Relaxed structures: P63/mmc NiAs(10-11) on Pnma LaAsTe(101)

5 cells of NiAs(10-11) on 2 of LaAsTe(101), with [01-1-1] along [010]; the film is strained by +4.9% and −1.8% in the plane and −1.3% along its normal. The learned potential PET-MAD placed the film on the substrate, for up to three pairs of terminations. DFT then relaxed up to 6 Å on each side of the interface, with the rest of the substrate held and the rest of the film rigid, and the same atoms of each slab alone.

The interface (82 As, 32 La, 50 Ni and 32 Te atoms), relaxed in r2SCAN+rVV10:
196
Lattice="-8.3667 0 0 -4.1834 -13.0274 0 0 0 50.4" pbc="T T F"
Te -9.426 -11.731 6.509
Te -5.242 -11.731 6.509
La -7.335 -9.368 7.034
La -3.152 -9.368 7.034
Te -7.312 -6.29 7.748
Te -3.128 -6.29 7.748
As -5.241 -2.706 8.57
As -1.058 -2.706 8.57
La -7.327 -0.194 8.609
La -3.143 -0.194 8.609
As -9.431 -8.588 9.135
As -5.248 -8.588 9.135
As -11.512 -10.084 9.819
As -7.329 -10.084 9.819
La -9.408 -5.398 10.047
La -5.225 -5.398 10.047
As -7.33 -2.834 10.098
As -3.146 -2.834 10.098
Te -9.415 -12.522 10.975
Te -5.231 -12.522 10.975
La -9.413 -9.336 12.109
La -5.229 -9.336 12.109
Te -7.321 -6.86 12.166
Te -3.138 -6.86 12.166
Te -9.413 -3.492 12.899
Te -5.229 -3.492 12.899
La -7.321 -1.016 12.956
La -3.138 -1.016 12.956
Te -11.504 -10.89 14.059
Te -7.321 -10.89 14.059
As -9.413 -7.465 14.876
As -5.229 -7.465 14.876
La -7.321 -4.961 14.914
La -3.138 -4.961 14.914
As -5.229 -0.316 15.36
As -1.046 -0.316 15.36
As -7.321 -1.797 15.986
As -3.138 -1.797 15.986
La -9.413 -10.179 16.432
La -5.229 -10.179 16.432
As -7.321 -7.676 16.47
As -3.138 -7.676 16.47
Te -9.413 -4.25 17.287
Te -5.229 -4.25 17.287
Te -11.504 -11.648 18.447
Te -7.321 -11.648 18.447
La -5.229 -1.097 18.39
La -1.046 -1.097 18.39
Te -9.413 -8.281 19.18
Te -5.229 -8.281 19.18
La -7.321 -5.804 19.237
La -3.138 -5.804 19.237
Te -7.321 -2.651 20.34
Te -3.138 -2.651 20.34
As -9.413 -12.253 21.157
As -5.229 -12.253 21.157
La -7.321 -9.75 21.195
La -3.138 -9.75 21.195
As -9.413 -5.104 21.641
As -5.229 -5.104 21.641
As -7.321 -6.586 22.267
As -3.138 -6.586 22.267
La -5.229 -1.94 22.713
La -1.046 -1.94 22.713
As -11.504 -12.464 22.751
As -7.321 -12.464 22.751
Te -9.413 -9.039 23.568
Te -5.229 -9.039 23.568
La -9.413 -5.885 24.671
La -5.229 -5.885 24.671
Te -7.321 -3.409 24.728
Te -3.138 -3.409 24.728
La -11.504 -10.593 25.518
La -7.321 -10.593 25.518
Te -5.229 -0.042 25.461
Te -1.046 -0.042 25.461
Te -7.411 -7.406 26.601
Te -3.147 -7.337 26.621
As -9.139 -3.837 27.476
La -3.058 -1.671 27.544
La -7.289 -1.423 27.535
As -5.164 -9.853 27.737
As -5.259 -3.985 27.747
As -9.545 -10.002 27.906
As -11.672 -11.347 28.427
As -7.792 -11.694 28.622
La -5.394 -6.737 28.946
La -9.632 -6.346 28.96
As -7.348 -4.06 29.136
As -3.694 -4.311 29.689
Te -5.068 -0.694 29.763
Te -0.851 -0.771 30.25
Te -7.692 -8.319 30.432
La -5.549 -10.645 30.55
Te -3.263 -8.224 30.774
La -9.765 -10.778 30.858
Ni -4.513 -4.295 31.93
Ni -1.971 -1.811 32.295
Ni -12.299 -12.52 32.368
Ni -7.049 -7.034 32.41
As -8.633 -3.197 32.898
As -2.917 -5.627 33.012
As -6.212 -0.587 33.009
As -7.745 -11.001 33.07
As -5.392 -8.38 33.189
Ni -2.951 -8.038 33.323
As -6.215 -5.178 33.323
Ni -8.826 -5.419 33.367
Ni -6.248 -2.87 33.443
As -3.814 -2.661 33.403
Ni -3.855 -0.274 33.402
As -11.511 -10.684 33.464
As -8.881 -7.695 33.529
Ni -5.445 -10.699 33.55
As -1.528 -0.042 33.67
Ni -9.522 -9.756 33.987
Ni -8.075 -1.459 34.5
Ni -4.597 -6.62 34.599
Ni -2.111 -4.014 34.601
Ni -9.724 -12.067 34.744
Ni -7.146 -9.24 34.695
As -2.981 -8.039 35.709
As -8.797 -5.432 35.701
Ni -6.294 -5.15 35.838
As -6.392 -2.773 35.759
As -3.802 -0.284 35.77
As -5.52 -10.629 35.868
Ni -11.378 -10.465 35.911
Ni -3.858 -2.629 35.88
Ni -8.838 -7.827 35.96
Ni -1.305 -0.032 36.012
As -11.398 -12.873 36.144
As -6.309 -7.557 36.124
As -3.809 -4.976 36.103
As -1.279 -2.424 36.123
As -8.86 -10.251 36.193
Ni -2.131 -6.383 37.21
Ni -7.184 -11.647 37.263
Ni -4.611 -8.993 37.267
Ni -7.979 -3.83 37.279
Ni -5.482 -1.221 37.294
As -11.307 -10.429 38.339
As -8.797 -7.824 38.339
As -6.287 -5.218 38.339
As -3.777 -2.613 38.339
As -1.267 -0.007 38.339
Ni -11.315 -12.81 38.553
Ni -8.805 -10.204 38.553
Ni -6.295 -7.599 38.553
Ni -3.785 -4.993 38.553
Ni -1.275 -2.388 38.553
As -8.811 -12.588 38.766
As -6.301 -9.982 38.766
As -3.791 -7.377 38.766
As -9.647 -4.772 38.766
As -7.137 -2.166 38.766
Ni -4.608 -11.384 39.785
Ni -10.464 -8.778 39.785
Ni -7.954 -6.173 39.785
Ni -5.444 -3.567 39.785
Ni -2.934 -0.962 39.785
As -11.296 -12.785 41.005
As -8.786 -10.18 41.005
As -6.276 -7.574 41.005
As -3.766 -4.969 41.005
As -1.256 -2.363 41.005
Ni -8.753 -12.589 41.171
Ni -6.243 -9.983 41.171
Ni -3.733 -7.378 41.171
Ni -9.589 -4.772 41.171
Ni -7.079 -2.167 41.171
As -6.231 -12.38 41.268
As -3.721 -9.774 41.268
As -9.577 -7.169 41.268
As -7.067 -4.563 41.268
As -4.557 -1.958 41.268
Ni -10.442 -11.128 42.484
Ni -7.932 -8.523 42.484
Ni -5.422 -5.917 42.484
Ni -2.912 -3.312 42.484
Ni -0.402 -0.706 42.484
Ni -6.339 -12.226 43.511
Ni -3.829 -9.621 43.511
Ni -9.685 -7.015 43.511
Ni -7.176 -4.41 43.511
Ni -4.665 -1.804 43.511
As -8.675 -12.516 43.585
As -6.165 -9.911 43.585
As -3.655 -7.305 43.585
As -9.512 -4.7 43.585
As -7.002 -2.094 43.585
As -3.957 -11.947 43.966
As -9.814 -9.341 43.966
As -7.304 -6.736 43.966
As -4.794 -4.13 43.966
As -2.284 -1.525 43.966

The strained slab of P63/mmc NiAs(10-11) alone (50 As and 50 Ni atoms), relaxed in r2SCAN+rVV10:
100
Lattice="-8.3667 0 0 -4.1834 -13.0274 0 0 0 25.6" pbc="T T F"
As -9.136 -7.606 7.241
As -5.741 -12.79 7.264
As -6.523 -5.109 7.341
As -11.334 -10.437 7.387
As -3.949 -2.491 7.403
As -7.866 -10.85 7.52
As -2.955 -5.723 7.532
As -6.305 -0.44 7.539
As -5.544 -8.174 7.561
As -8.8 -3.015 7.556
Ni -5.405 -10.443 7.819
Ni -3.188 -8.082 7.83
Ni -8.917 -5.315 7.834
Ni -6.405 -2.748 7.831
Ni -3.915 -0.133 7.85
Ni -3.913 -12.153 8.641
Ni -9.628 -9.385 8.625
Ni -7.268 -6.913 8.613
Ni -4.724 -4.278 8.641
Ni -2.101 -1.605 8.581
Ni -9.687 -11.914 9.198
Ni -2.155 -4.151 9.22
Ni -7.105 -9.397 9.254
Ni -4.597 -6.729 9.275
Ni -7.95 -1.567 9.283
As -5.345 -10.737 10.125
As -2.849 -8.126 10.123
As -8.744 -5.501 10.135
As -6.2 -2.922 10.132
As -3.731 -0.264 10.139
Ni -11.266 -10.468 10.479
Ni -8.729 -7.862 10.514
Ni -6.284 -5.278 10.481
Ni -3.737 -2.619 10.452
Ni -1.247 -0.068 10.505
As -11.284 -12.88 10.669
As -8.784 -10.27 10.663
As -6.267 -7.673 10.661
As -3.774 -5.04 10.681
As -1.275 -2.465 10.651
Ni -7.108 -11.651 11.721
Ni -4.593 -9.068 11.728
Ni -2.097 -6.458 11.718
Ni -7.948 -3.84 11.716
Ni -5.432 -1.254 11.735
As -11.296 -10.44 12.836
As -8.786 -7.835 12.836
As -6.276 -5.229 12.836
As -3.766 -2.624 12.836
As -1.256 -0.018 12.836
Ni -11.304 -12.821 13.049
Ni -8.794 -10.215 13.049
Ni -6.284 -7.61 13.049
Ni -3.774 -5.004 13.049
Ni -1.264 -2.399 13.049
As -8.8 -12.599 13.263
As -6.29 -9.993 13.263
As -3.78 -7.388 13.263
As -9.637 -4.783 13.263
As -7.127 -2.177 13.263
Ni -4.597 -11.395 14.282
Ni -10.454 -8.79 14.282
Ni -7.944 -6.184 14.282
Ni -5.434 -3.579 14.282
Ni -2.924 -0.973 14.282
As -11.286 -12.796 15.502
As -8.775 -10.191 15.502
As -6.265 -7.585 15.502
As -3.755 -4.98 15.502
As -1.245 -2.374 15.502
Ni -8.742 -12.6 15.667
Ni -6.232 -9.994 15.667
Ni -3.722 -7.389 15.667
Ni -9.579 -4.783 15.667
Ni -7.069 -2.178 15.667
As -6.22 -12.391 15.765
As -3.71 -9.785 15.765
As -9.567 -7.18 15.765
As -7.057 -4.574 15.765
As -4.547 -1.969 15.765
Ni -10.432 -11.139 16.981
Ni -7.922 -8.534 16.981
Ni -5.412 -5.928 16.981
Ni -2.902 -3.323 16.981
Ni -0.392 -0.717 16.981
Ni -6.328 -12.237 18.007
Ni -3.818 -9.632 18.007
Ni -9.675 -7.026 18.007
Ni -7.165 -4.421 18.007
Ni -4.655 -1.815 18.007
As -8.664 -12.527 18.081
As -6.154 -9.922 18.081
As -3.644 -7.316 18.081
As -9.501 -4.711 18.081
As -6.991 -2.106 18.081
As -3.947 -11.958 18.462
As -9.803 -9.352 18.462
As -7.293 -6.747 18.462
As -4.783 -4.141 18.462
As -2.273 -1.536 18.462

The interface (82 As, 32 La, 50 Ni and 32 Te atoms), relaxed in r2SCAN+rVV10:
196
Lattice="-8.3667 0 0 -4.1834 -13.0274 0 0 0 51.2" pbc="T T F"
Te -9.426 -11.731 6.743
Te -5.242 -11.731 6.743
La -7.335 -9.368 7.268
La -3.152 -9.368 7.268
Te -7.312 -6.29 7.983
Te -3.128 -6.29 7.983
As -5.241 -2.706 8.804
As -1.058 -2.706 8.804
La -7.327 -0.194 8.843
La -3.143 -0.194 8.843
As -9.431 -8.588 9.37
As -5.248 -8.588 9.37
As -11.512 -10.084 10.053
As -7.329 -10.084 10.053
La -9.408 -5.398 10.282
La -5.225 -5.398 10.282
As -7.33 -2.834 10.332
As -3.146 -2.834 10.332
Te -9.415 -12.522 11.21
Te -5.231 -12.522 11.21
La -9.413 -9.336 12.343
La -5.229 -9.336 12.343
Te -7.321 -6.86 12.4
Te -3.138 -6.86 12.4
Te -9.413 -3.492 13.134
Te -5.229 -3.492 13.134
La -7.321 -1.016 13.191
La -3.138 -1.016 13.191
Te -11.504 -10.89 14.294
Te -7.321 -10.89 14.294
As -9.413 -7.465 15.11
As -5.229 -7.465 15.11
La -7.321 -4.961 15.149
La -3.138 -4.961 15.149
As -5.229 -0.316 15.595
As -1.046 -0.316 15.595
As -7.321 -1.797 16.22
As -3.138 -1.797 16.22
La -9.413 -10.179 16.666
La -5.229 -10.179 16.666
As -7.321 -7.676 16.705
As -3.138 -7.676 16.705
Te -9.413 -4.25 17.522
Te -5.229 -4.25 17.522
La -5.229 -1.097 18.624
La -1.046 -1.097 18.624
Te -11.504 -11.648 18.681
Te -7.321 -11.648 18.681
Te -9.413 -8.281 19.415
Te -5.229 -8.281 19.415
La -7.321 -5.804 19.472
La -3.138 -5.804 19.472
Te -7.321 -2.651 20.575
Te -3.138 -2.651 20.575
As -9.413 -12.253 21.391
As -5.229 -12.253 21.391
La -7.321 -9.75 21.43
La -3.138 -9.75 21.43
As -9.413 -5.104 21.876
As -5.229 -5.104 21.876
As -7.321 -6.586 22.502
As -3.138 -6.586 22.502
La -5.229 -1.94 22.947
La -1.046 -1.94 22.947
As -11.504 -12.464 22.986
As -7.321 -12.464 22.986
Te -9.413 -9.039 23.803
Te -5.229 -9.039 23.803
La -9.413 -5.885 24.905
La -5.229 -5.885 24.905
Te -7.321 -3.409 24.962
Te -3.138 -3.409 24.962
Te -5.229 -0.042 25.696
Te -1.046 -0.042 25.696
La -11.504 -10.593 25.753
La -7.321 -10.593 25.753
Te -7.314 -7.428 26.831
Te -3.153 -7.433 26.832
As -9.416 -4.002 27.677
As -5.217 -4.012 27.674
La -7.319 -1.484 27.78
La -3.125 -1.474 27.802
As -9.406 -9.879 28.134
As -5.239 -9.877 28.111
As -7.321 -11.369 28.747
As -11.504 -11.385 28.757
La -9.417 -6.672 29.118
La -5.252 -6.655 29.153
As -7.31 -4.167 29.284
As -3.143 -4.176 29.289
Te -1.02 -0.778 30.074
Te -5.235 -0.759 30.218
La -5.241 -10.773 31.028
Te -3.129 -8.252 30.976
La -9.4 -10.691 31.099
Te -7.41 -8.016 31.167
As -5.264 -1.641 32.893
As -8.025 -4.313 32.974
As -7.474 -11.906 33.135
As -2.418 -6.744 33.285
Ni -8.289 -6.72 33.404
As -0.721 -1.336 33.37
As -11.289 -11.615 33.481
As -5.12 -9.257 33.537
Ni -11.11 -9.23 33.508
Ni -5.711 -3.846 33.495
As -3.32 -3.513 33.453
As -5.939 -6.162 33.616
Ni -3.002 -1.165 33.622
As -8.738 -8.994 33.738
Ni -5.223 -12.179 33.767
Ni -9.328 -12.876 34.443
Ni -9.798 -4.897 34.602
Ni -7.706 -2.687 34.722
Ni -6.781 -10.298 34.776
Ni -4.16 -7.556 34.77
As -10.875 -9.094 35.812
As -8.363 -6.437 35.75
As -5.873 -3.834 35.782
As -3.471 -1.173 35.847
Ni -3.409 -3.581 35.905
Ni -0.903 -0.954 35.873
As -5.108 -11.618 35.956
Ni -10.981 -11.508 35.956
Ni -8.443 -8.86 36.048
Ni -5.905 -6.202 36.009
As -6.705 -0.906 36.043
As -8.48 -11.293 36.163
As -5.914 -8.583 36.215
As -3.307 -5.919 36.165
As -9.349 -3.304 36.241
Ni -4.181 -9.996 37.34
Ni -10.062 -7.382 37.289
Ni -7.584 -4.777 37.286
Ni -5.051 -2.216 37.346
Ni -6.726 -12.65 37.376
As -10.878 -11.417 38.389
As -8.368 -8.812 38.389
As -5.858 -6.206 38.389
As -3.348 -3.601 38.389
As -0.838 -0.995 38.389
Ni -8.376 -11.193 38.602
Ni -5.866 -8.587 38.602
Ni -3.356 -5.982 38.602
Ni -9.212 -3.376 38.602
Ni -6.702 -0.771 38.602
As -5.871 -10.971 38.816
As -3.361 -8.365 38.816
As -9.218 -5.76 38.816
As -6.708 -3.154 38.816
As -4.198 -0.549 38.816
Ni -4.176 -12.39 39.907
Ni -10.033 -9.784 39.907
Ni -7.523 -7.179 39.907
Ni -5.013 -4.574 39.907
Ni -2.503 -1.968 39.907
As -8.358 -11.187 41.027
As -5.848 -8.581 41.027
As -3.337 -5.976 41.027
As -9.194 -3.37 41.027
As -6.684 -0.765 41.027
Ni -5.869 -10.99 41.196
Ni -3.359 -8.384 41.196
Ni -9.216 -5.779 41.196
Ni -6.706 -3.173 41.196
Ni -4.196 -0.568 41.196
As -11.651 -10.785 41.357
As -9.141 -8.179 41.357
As -6.631 -5.574 41.357
As -4.121 -2.968 41.357
As -1.611 -0.363 41.357
Ni -10.003 -12.128 42.541
Ni -7.493 -9.522 42.541
Ni -4.983 -6.917 42.541
Ni -2.473 -4.311 42.541
Ni -8.33 -1.706 42.541
As -5.744 -10.969 43.572
As -3.234 -8.363 43.572
As -9.09 -5.758 43.572
As -6.58 -3.152 43.572
As -4.07 -0.547 43.572
Ni -11.727 -10.712 43.678
Ni -9.217 -8.107 43.678
Ni -6.707 -5.501 43.678
Ni -4.197 -2.896 43.678
Ni -1.687 -0.29 43.678
As -11.943 -12.962 44.212
As -9.433 -10.356 44.212
As -6.923 -7.751 44.212
As -4.413 -5.145 44.212
As -1.903 -2.54 44.212
Ni -7.661 -11.651 44.504
Ni -5.151 -9.046 44.504
Ni -2.641 -6.44 44.504
Ni -8.498 -3.835 44.504
Ni -5.988 -1.229 44.504

The strained slab of P63/mmc NiAs(10-11) alone (50 As and 50 Ni atoms), relaxed in r2SCAN+rVV10:
100
Lattice="-8.3667 0 0 -4.1834 -13.0274 0 0 0 25.6" pbc="T T F"
As -7.969 -4.333 7.128
As -5.334 -1.669 7.089
As -4.862 -9.667 7.167
As -2.308 -6.94 7.214
As -7.663 -11.85 7.266
As -0.715 -1.248 7.432
As -11.258 -11.584 7.587
As -8.591 -8.892 7.573
As -5.98 -6.228 7.57
As -3.337 -3.482 7.571
Ni -5.306 -12.053 7.679
Ni -10.921 -9.274 7.695
Ni -8.321 -6.583 7.662
Ni -5.672 -3.885 7.676
Ni -2.985 -1.09 7.667
Ni -9.3 -12.97 8.68
Ni -6.694 -10.197 8.71
Ni -4.28 -7.714 8.655
Ni -1.721 -5.083 8.684
Ni -7.621 -2.576 8.717
As -5.083 -11.636 9.895
As -10.97 -9.024 9.916
As -8.422 -6.433 9.89
As -5.93 -3.817 9.911
As -3.422 -1.225 9.889
Ni -0.937 -1.003 9.904
Ni -10.952 -11.435 9.993
Ni -8.452 -8.839 9.999
Ni -5.863 -6.196 10.004
Ni -3.421 -3.632 9.994
As -8.415 -11.249 10.131
As -3.367 -6.048 10.116
As -5.92 -8.581 10.198
As -9.288 -3.416 10.186
As -6.773 -0.832 10.164
Ni -6.724 -12.638 11.387
Ni -4.231 -10.013 11.385
Ni -10.085 -7.407 11.375
Ni -7.578 -4.811 11.376
Ni -5.059 -2.202 11.386
As -10.894 -11.424 12.415
As -8.383 -8.819 12.415
As -5.873 -6.213 12.415
As -3.363 -3.608 12.415
As -0.853 -1.002 12.415
Ni -8.391 -11.199 12.628
Ni -5.881 -8.594 12.628
Ni -3.371 -5.988 12.628
Ni -9.228 -3.383 12.628
Ni -6.718 -0.777 12.628
As -5.887 -10.978 12.842
As -3.377 -8.372 12.842
As -9.234 -5.767 12.842
As -6.724 -3.161 12.842
As -4.214 -0.556 12.842
Ni -4.192 -12.397 13.934
Ni -10.049 -9.791 13.934
Ni -7.539 -7.186 13.934
Ni -5.029 -4.58 13.934
Ni -2.519 -1.975 13.934
As -8.373 -11.194 15.053
As -5.863 -8.588 15.053
As -3.353 -5.983 15.053
As -9.21 -3.377 15.053
As -6.7 -0.772 15.053
Ni -5.885 -10.996 15.222
Ni -3.375 -8.391 15.222
Ni -9.232 -5.786 15.222
Ni -6.722 -3.18 15.222
Ni -4.212 -0.575 15.222
As -11.667 -10.792 15.383
As -9.157 -8.186 15.383
As -6.646 -5.581 15.383
As -4.136 -2.975 15.383
As -1.626 -0.37 15.383
Ni -10.019 -12.135 16.567
Ni -7.509 -9.529 16.567
Ni -4.999 -6.924 16.567
Ni -2.489 -4.318 16.567
Ni -8.346 -1.713 16.567
As -5.759 -10.976 17.598
As -3.249 -8.37 17.598
As -9.106 -5.765 17.598
As -6.596 -3.159 17.598
As -4.086 -0.554 17.598
Ni -11.742 -10.719 17.704
Ni -9.232 -8.114 17.704
Ni -6.722 -5.508 17.704
Ni -4.212 -2.903 17.704
Ni -1.702 -0.297 17.704
As -11.959 -12.969 18.238
As -9.449 -10.363 18.238
As -6.939 -7.758 18.238
As -4.429 -5.152 18.238
As -1.918 -2.547 18.238
Ni -7.677 -11.658 18.53
Ni -5.167 -9.053 18.53
Ni -2.657 -6.447 18.53
Ni -8.514 -3.842 18.53
Ni -6.004 -1.236 18.53
